Relaxed structures from a DFT study of the reaction Ge (second layer) + Si (top layer) → Ge (top layer) + Si (second layer) (direct exchange between the top two layers; the two bonded atoms swap places directly, with no adatom or vacancy to help) on clean Si(001)-2×1, strained by −1.5% in its plane

They can include metastable forms and reference structures, such as a clean host or a free molecule. Learned potentials proposed many of the starting structures, and made any amorphous part.

A slab (GeH32Si111), relaxed in r2SCAN+rVV10 with the first 64 atoms held:
144
Lattice="15.1441 0 0 0 15.1441 0 0 0 22.5" pbc="T T F"
H 1.893 0.771 6
H 5.679 0.771 6
H 9.465 0.771 6
H 13.251 0.771 6
H 1.893 3.015 6
H 5.679 3.015 6
H 9.465 3.015 6
H 13.251 3.015 6
H 1.893 4.557 6
H 5.679 4.557 6
H 9.465 4.557 6
H 13.251 4.557 6
H 1.893 6.801 6
H 5.679 6.801 6
H 9.465 6.801 6
H 13.251 6.801 6
H 1.893 8.343 6
H 5.679 8.343 6
H 9.465 8.343 6
H 13.251 8.343 6
H 1.893 10.587 6
H 5.679 10.587 6
H 9.465 10.587 6
H 13.251 10.587 6
H 1.893 12.129 6
H 5.679 12.129 6
H 9.465 12.129 6
H 13.251 12.129 6
H 1.893 14.373 6
H 5.679 14.373 6
H 9.465 14.373 6
H 13.251 14.373 6
Si 1.893 1.893 6.98
Si 5.679 1.893 6.98
Si 9.465 1.893 6.98
Si 13.251 1.893 6.98
Si 1.893 5.679 6.98
Si 5.679 5.679 6.98
Si 9.465 5.679 6.98
Si 13.251 5.679 6.98
Si 1.893 9.465 6.98
Si 5.679 9.465 6.98
Si 9.465 9.465 6.98
Si 13.251 9.465 6.98
Si 1.893 13.251 6.98
Si 5.679 13.251 6.98
Si 9.465 13.251 6.98
Si 13.251 13.251 6.98
Si 0 1.893 8.354
Si 3.786 1.893 8.354
Si 7.572 1.893 8.354
Si 11.358 1.893 8.354
Si 0 5.679 8.354
Si 3.786 5.679 8.354
Si 7.572 5.679 8.354
Si 11.358 5.679 8.354
Si 0 9.465 8.354
Si 3.786 9.465 8.354
Si 7.572 9.465 8.354
Si 11.358 9.465 8.354
Si 0 13.251 8.354
Si 3.786 13.251 8.354
Si 7.572 13.251 8.354
Si 11.358 13.251 8.354
Si 3.804 0 9.726
Si 7.508 0 9.726
Si 11.376 0 9.724
Si 15.081 0 9.725
Si 3.846 3.785 9.723
Si 7.555 3.787 9.727
Si 11.42 3.786 9.726
Si 15.124 3.786 9.725
Si 3.801 7.573 9.724
Si 7.509 7.571 9.727
Si 11.373 7.572 9.726
Si 15.078 7.573 9.725
Si 3.853 11.358 9.726
Si 7.558 11.358 9.727
Si 11.424 11.358 9.725
Si 15.13 11.359 9.725
Si 1.865 0.001 11.002
Si 9.439 -0.001 11
Si 1.918 3.787 11.001
Si 9.493 3.786 11.005
Si 1.863 7.574 11.001
Si 9.437 7.569 11.007
Si 1.924 11.36 11.002
Si 9.497 11.355 11.003
Si 5.65 0 11.195
Si 13.223 0 11.192
Si 5.704 3.78 11.19
Si 13.279 3.788 11.194
Si 5.646 7.576 11.192
Si 13.22 7.573 11.193
Si 5.712 11.356 11.196
Si 13.284 11.361 11.191
Si 1.892 1.895 12.346
Si 9.467 1.891 12.347
Si 1.88 5.681 12.345
Si 1.896 9.467 12.346
Si 1.895 13.253 12.349
Si 9.467 13.25 12.346
Si 9.473 5.677 12.351
Si 9.47 9.463 12.353
Si 5.68 1.892 12.617
Si 13.252 1.893 12.611
Si 5.639 5.676 12.595
Si 13.246 5.681 12.615
Si 5.685 9.464 12.62
Si 13.256 9.469 12.609
Si 5.681 13.25 12.614
Si 13.254 13.253 12.611
Si 0.096 1.78 13.889
Si 7.673 1.767 13.891
Si 3.687 2.007 13.89
Si 11.265 2.009 13.89
Si 3.671 5.563 13.89
Si 11.26 5.572 13.895
Si 0.089 5.792 13.892
Ge 7.631 5.785 13.931
Si 0.099 9.354 13.888
Si 7.677 9.359 13.899
Si 3.691 9.576 13.892
Si 11.273 9.587 13.891
Si 3.692 13.137 13.893
Si 11.265 13.143 13.888
Si 0.098 13.364 13.891
Si 7.672 13.364 13.89
Si 2.798 -0.001 14.628
Si 10.369 0.003 14.627
Si 0.983 3.786 14.63
Si 2.792 7.573 14.63
Si 10.382 7.588 14.636
Si 0.99 11.359 14.63
Si 8.569 11.364 14.626
Si 8.577 3.756 14.655
Si 0.583 0.001 15.389
Si 3.198 3.784 15.393
Si 10.797 3.785 15.398
Si 0.578 7.574 15.389
Si 8.175 7.613 15.435
Si 3.205 11.357 15.391
Si 10.784 11.366 15.391
Si 8.156 15.137 15.394

A slab (GeH32Si111), relaxed in r2SCAN+rVV10 with the first 64 atoms held:
144
Lattice="15.1441 0 0 0 15.1441 0 0 0 22.5" pbc="T T F"
H 1.893 0.771 6
H 5.679 0.771 6
H 9.465 0.771 6
H 13.251 0.771 6
H 1.893 3.015 6
H 5.679 3.015 6
H 9.465 3.015 6
H 13.251 3.015 6
H 1.893 4.557 6
H 5.679 4.557 6
H 9.465 4.557 6
H 13.251 4.557 6
H 1.893 6.801 6
H 5.679 6.801 6
H 9.465 6.801 6
H 13.251 6.801 6
H 1.893 8.343 6
H 5.679 8.343 6
H 9.465 8.343 6
H 13.251 8.343 6
H 1.893 10.587 6
H 5.679 10.587 6
H 9.465 10.587 6
H 13.251 10.587 6
H 1.893 12.129 6
H 5.679 12.129 6
H 9.465 12.129 6
H 13.251 12.129 6
H 1.893 14.373 6
H 5.679 14.373 6
H 9.465 14.373 6
H 13.251 14.373 6
Si 1.893 1.893 6.98
Si 5.679 1.893 6.98
Si 9.465 1.893 6.98
Si 13.251 1.893 6.98
Si 1.893 5.679 6.98
Si 5.679 5.679 6.98
Si 9.465 5.679 6.98
Si 13.251 5.679 6.98
Si 1.893 9.465 6.98
Si 5.679 9.465 6.98
Si 9.465 9.465 6.98
Si 13.251 9.465 6.98
Si 1.893 13.251 6.98
Si 5.679 13.251 6.98
Si 9.465 13.251 6.98
Si 13.251 13.251 6.98
Si 0 1.893 8.354
Si 3.786 1.893 8.354
Si 7.572 1.893 8.354
Si 11.358 1.893 8.354
Si 0 5.679 8.354
Si 3.786 5.679 8.354
Si 7.572 5.679 8.354
Si 11.358 5.679 8.354
Si 0 9.465 8.354
Si 3.786 9.465 8.354
Si 7.572 9.465 8.354
Si 11.358 9.465 8.354
Si 0 13.251 8.354
Si 3.786 13.251 8.354
Si 7.572 13.251 8.354
Si 11.358 13.251 8.354
Si 3.849 0 9.724
Si 7.556 0 9.724
Si 11.423 0 9.725
Si 15.126 0 9.726
Si 3.801 3.786 9.724
Si 7.509 3.787 9.726
Si 11.376 3.786 9.726
Si 15.08 3.786 9.725
Si 3.851 7.572 9.726
Si 7.556 7.572 9.726
Si 11.421 7.572 9.728
Si 15.126 7.572 9.726
Si 3.801 11.358 9.724
Si 7.51 11.357 9.726
Si 11.376 11.358 9.726
Si 15.08 11.358 9.725
Si 1.92 0 11.001
Si 9.494 0 11
Si 1.864 3.786 11.002
Si 9.439 3.787 11.004
Si 1.921 7.572 11
Si 9.492 7.573 11.006
Si 1.864 11.358 11.001
Si 9.439 11.356 11.004
Si 5.708 0 11.19
Si 13.281 0 11.196
Si 5.647 3.785 11.19
Si 13.223 3.784 11.194
Si 5.711 7.573 11.195
Si 13.28 7.571 11.196
Si 5.647 11.359 11.19
Si 13.222 11.359 11.194
Si 1.893 1.892 12.347
Si 9.464 1.892 12.346
Si 1.893 5.68 12.346
Si 1.892 9.465 12.347
Si 1.891 13.251 12.346
Si 9.464 13.252 12.345
Si 9.468 5.679 12.352
Si 9.468 9.464 12.354
Si 5.677 1.892 12.608
Si 13.25 1.893 12.616
Si 5.676 5.676 12.61
Si 13.251 5.676 12.615
Si 5.676 9.469 12.611
Si 13.251 9.467 12.613
Si 5.677 13.252 12.609
Si 13.25 13.251 12.616
Si 3.69 1.78 13.888
Si 11.258 1.782 13.892
Si 0.098 2.003 13.892
Si 7.664 2 13.885
Si 7.665 5.534 13.878
Si 0.098 5.565 13.89
Si 3.689 5.795 13.889
Si 11.265 5.793 13.897
Si 11.267 9.35 13.898
Si 3.688 9.353 13.889
Si 0.097 9.577 13.89
Si 7.665 9.611 13.881
Si 0.097 13.138 13.892
Si 7.666 13.144 13.884
Si 3.689 13.366 13.887
Si 11.258 13.363 13.89
Si 8.555 0 14.627
Si 2.806 3.787 14.631
Si 10.358 3.787 14.625
Si 0.991 7.571 14.628
Si 2.801 11.36 14.628
Si 10.361 11.357 14.625
Si 0.995 15.142 14.629
Ge 8.532 7.573 14.713
Si 3.209 0.001 15.389
Si 10.769 0 15.387
Si 0.592 3.785 15.385
Si 8.143 3.772 15.387
Si 3.205 7.574 15.39
Si 10.835 7.571 15.418
Si 0.587 11.357 15.389
Si 8.147 11.373 15.387

A slab (GeH32Si111), relaxed in r2SCAN+rVV10 with the first 64 atoms held:
144
Lattice="15.1441 0 0 0 15.1441 0 0 0 22.5" pbc="T T F"
H 1.893 0.771 6
H 5.679 0.771 6
H 9.465 0.771 6
H 13.251 0.771 6
H 1.893 3.015 6
H 5.679 3.015 6
H 9.465 3.015 6
H 13.251 3.015 6
H 1.893 4.557 6
H 5.679 4.557 6
H 9.465 4.557 6
H 13.251 4.557 6
H 1.893 6.801 6
H 5.679 6.801 6
H 9.465 6.801 6
H 13.251 6.801 6
H 1.893 8.343 6
H 5.679 8.343 6
H 9.465 8.343 6
H 13.251 8.343 6
H 1.893 10.587 6
H 5.679 10.587 6
H 9.465 10.587 6
H 13.251 10.587 6
H 1.893 12.129 6
H 5.679 12.129 6
H 9.465 12.129 6
H 13.251 12.129 6
H 1.893 14.373 6
H 5.679 14.373 6
H 9.465 14.373 6
H 13.251 14.373 6
Si 1.893 1.893 6.98
Si 5.679 1.893 6.98
Si 9.465 1.893 6.98
Si 13.251 1.893 6.98
Si 1.893 5.679 6.98
Si 5.679 5.679 6.98
Si 9.465 5.679 6.98
Si 13.251 5.679 6.98
Si 1.893 9.465 6.98
Si 5.679 9.465 6.98
Si 9.465 9.465 6.98
Si 13.251 9.465 6.98
Si 1.893 13.251 6.98
Si 5.679 13.251 6.98
Si 9.465 13.251 6.98
Si 13.251 13.251 6.98
Si 0 1.893 8.354
Si 3.786 1.893 8.354
Si 7.572 1.893 8.354
Si 11.358 1.893 8.354
Si 0 5.679 8.354
Si 3.786 5.679 8.354
Si 7.572 5.679 8.354
Si 11.358 5.679 8.354
Si 0 9.465 8.354
Si 3.786 9.465 8.354
Si 7.572 9.465 8.354
Si 11.358 9.465 8.354
Si 0 13.251 8.354
Si 3.786 13.251 8.354
Si 7.572 13.251 8.354
Si 11.358 13.251 8.354
Si 3.853 0 9.726
Si 7.557 0.001 9.726
Si 11.424 0 9.725
Si 15.13 0 9.725
Si 3.801 3.785 9.724
Si 7.509 3.787 9.727
Si 11.373 3.785 9.726
Si 15.078 3.786 9.725
Si 3.847 7.574 9.724
Si 7.554 7.572 9.727
Si 11.42 7.572 9.726
Si 15.124 7.572 9.725
Si 3.804 11.358 9.726
Si 7.509 11.358 9.726
Si 11.377 11.358 9.724
Si 15.082 11.358 9.725
Si 1.924 0 11.001
Si 9.496 0.002 11.002
Si 1.863 3.785 11
Si 9.437 3.785 11.007
Si 1.918 7.574 11
Si 9.492 7.571 11.005
Si 1.866 11.359 11.002
Si 9.439 11.356 11
Si 5.712 0.003 11.197
Si 5.646 3.782 11.192
Si 13.22 3.785 11.194
Si 5.704 7.578 11.191
Si 13.279 7.57 11.195
Si 5.651 11.359 11.196
Si 13.223 11.357 11.192
Si 13.284 15.141 11.191
Si 1.896 1.893 12.347
Si 1.879 5.679 12.343
Si 9.474 5.679 12.347
Si 1.894 9.466 12.348
Si 9.468 9.466 12.349
Si 1.896 13.252 12.348
Si 9.469 13.25 12.343
Si 9.471 1.892 12.355
Si 5.685 1.895 12.62
Si 13.256 1.889 12.609
Si 5.64 5.683 12.596
Si 13.246 5.677 12.615
Si 5.681 9.466 12.618
Si 13.252 9.465 12.611
Si 13.254 13.249 12.612
Si 5.682 13.253 12.615
Si 3.691 1.782 13.893
Si 11.275 1.771 13.893
Si 0.099 2.002 13.889
Si 7.676 2.001 13.901
Si 0.09 5.563 13.891
Ge 7.635 5.576 13.927
Si 3.669 5.795 13.888
Si 11.259 5.786 13.893
Si 3.689 9.353 13.892
Si 11.266 9.351 13.892
Si 0.097 9.576 13.889
Si 7.673 9.594 13.894
Si 0.099 13.135 13.89
Si 7.675 13.14 13.886
Si 3.692 13.364 13.892
Si 11.264 13.359 13.886
Si 2.788 3.785 14.627
Si 10.384 3.771 14.638
Si 0.986 7.569 14.628
Si 2.799 11.359 14.632
Si 10.372 11.356 14.631
Si 0.992 15.141 14.628
Si 8.573 15.141 14.624
Si 8.579 7.605 14.654
Si 3.206 0.001 15.391
Si 8.177 3.749 15.433
Si 0.575 3.782 15.39
Si 3.199 7.573 15.392
Si 10.798 7.573 15.398
Si 0.583 11.356 15.388
Si 8.158 11.369 15.393
Si 10.786 15.135 15.392

A slab (GeH32Si111), relaxed in r2SCAN+rVV10 with the first 64 atoms held:
144
Lattice="15.1441 0 0 0 15.1441 0 0 0 22.5" pbc="T T F"
H 1.893 0.771 6
H 5.679 0.771 6
H 9.465 0.771 6
H 13.251 0.771 6
H 1.893 3.015 6
H 5.679 3.015 6
H 9.465 3.015 6
H 13.251 3.015 6
H 1.893 4.557 6
H 5.679 4.557 6
H 9.465 4.557 6
H 13.251 4.557 6
H 1.893 6.801 6
H 5.679 6.801 6
H 9.465 6.801 6
H 13.251 6.801 6
H 1.893 8.343 6
H 5.679 8.343 6
H 9.465 8.343 6
H 13.251 8.343 6
H 1.893 10.587 6
H 5.679 10.587 6
H 9.465 10.587 6
H 13.251 10.587 6
H 1.893 12.129 6
H 5.679 12.129 6
H 9.465 12.129 6
H 13.251 12.129 6
H 1.893 14.373 6
H 5.679 14.373 6
H 9.465 14.373 6
H 13.251 14.373 6
Si 1.893 1.893 6.98
Si 5.679 1.893 6.98
Si 9.465 1.893 6.98
Si 13.251 1.893 6.98
Si 1.893 5.679 6.98
Si 5.679 5.679 6.98
Si 9.465 5.679 6.98
Si 13.251 5.679 6.98
Si 1.893 9.465 6.98
Si 5.679 9.465 6.98
Si 9.465 9.465 6.98
Si 13.251 9.465 6.98
Si 1.893 13.251 6.98
Si 5.679 13.251 6.98
Si 9.465 13.251 6.98
Si 13.251 13.251 6.98
Si 0 1.893 8.354
Si 3.786 1.893 8.354
Si 7.572 1.893 8.354
Si 11.358 1.893 8.354
Si 0 5.679 8.354
Si 3.786 5.679 8.354
Si 7.572 5.679 8.354
Si 11.358 5.679 8.354
Si 0 9.465 8.354
Si 3.786 9.465 8.354
Si 7.572 9.465 8.354
Si 11.358 9.465 8.354
Si 0 13.251 8.354
Si 3.786 13.251 8.354
Si 7.572 13.251 8.354
Si 11.358 13.251 8.354
Si 3.85 -0.001 9.724
Si 7.558 0.001 9.728
Si 11.419 0.001 9.728
Si 15.128 0 9.724
Si 3.805 3.786 9.725
Si 7.507 3.786 9.725
Si 11.377 3.786 9.724
Si 15.082 3.786 9.724
Si 3.85 7.573 9.724
Si 7.558 7.571 9.729
Si 11.419 7.571 9.728
Si 15.128 7.573 9.724
Si 3.802 11.358 9.725
Si 7.506 11.358 9.724
Si 11.374 11.358 9.725
Si 15.079 11.358 9.725
Si 1.922 0 11
Si 9.493 0.006 11.013
Si 1.866 3.787 11
Si 9.438 3.784 10.998
Si 1.922 7.574 11.001
Si 9.494 7.564 11.014
Si 1.864 11.359 11.002
Si 9.435 11.356 10.999
Si 5.708 -0.001 11.191
Si 5.649 3.786 11.194
Si 13.224 3.786 11.19
Si 5.707 7.574 11.191
Si 13.282 7.574 11.191
Si 5.648 11.358 11.193
Si 13.221 11.358 11.193
Si 13.282 15.142 11.191
Si 1.894 1.894 12.345
Si 1.894 5.68 12.344
Si 1.893 9.466 12.348
Si 9.463 9.465 12.35
Si 9.463 13.248 12.347
Si 1.894 13.252 12.347
Si 9.462 1.905 12.36
Si 9.462 5.664 12.357
Si 5.68 1.89 12.609
Si 13.257 1.892 12.606
Si 5.679 5.683 12.609
Si 13.257 5.68 12.606
Si 5.679 9.466 12.613
Si 13.252 9.465 12.613
Si 5.679 13.251 12.613
Si 13.251 13.251 12.613
Si 3.691 1.78 13.887
Si 11.274 1.79 13.889
Si 0.099 2.005 13.887
Si 7.66 2.005 13.896
Si 0.099 5.565 13.888
Si 7.661 5.571 13.893
Si 3.69 5.794 13.886
Si 11.273 5.782 13.887
Si 3.689 9.354 13.891
Si 11.262 9.355 13.89
Si 0.097 9.577 13.891
Si 7.665 9.585 13.895
Si 0.097 13.137 13.89
Si 7.667 13.134 13.892
Si 3.689 13.364 13.89
Si 11.261 13.362 13.888
Si 8.559 0.001 14.612
Si 2.798 3.787 14.624
Si 0.991 7.571 14.627
Si 8.559 7.575 14.611
Si 2.798 11.359 14.632
Si 10.37 11.359 14.636
Si 0.991 15.142 14.626
Si 10.397 3.787 14.654
Si 3.205 0.001 15.388
Si 10.771 0.004 15.377
Si 0.584 3.785 15.387
Si 3.204 7.572 15.388
Si 10.771 7.568 15.377
Si 0.582 11.357 15.389
Si 8.154 11.361 15.395
Ge 8.115 3.789 15.524
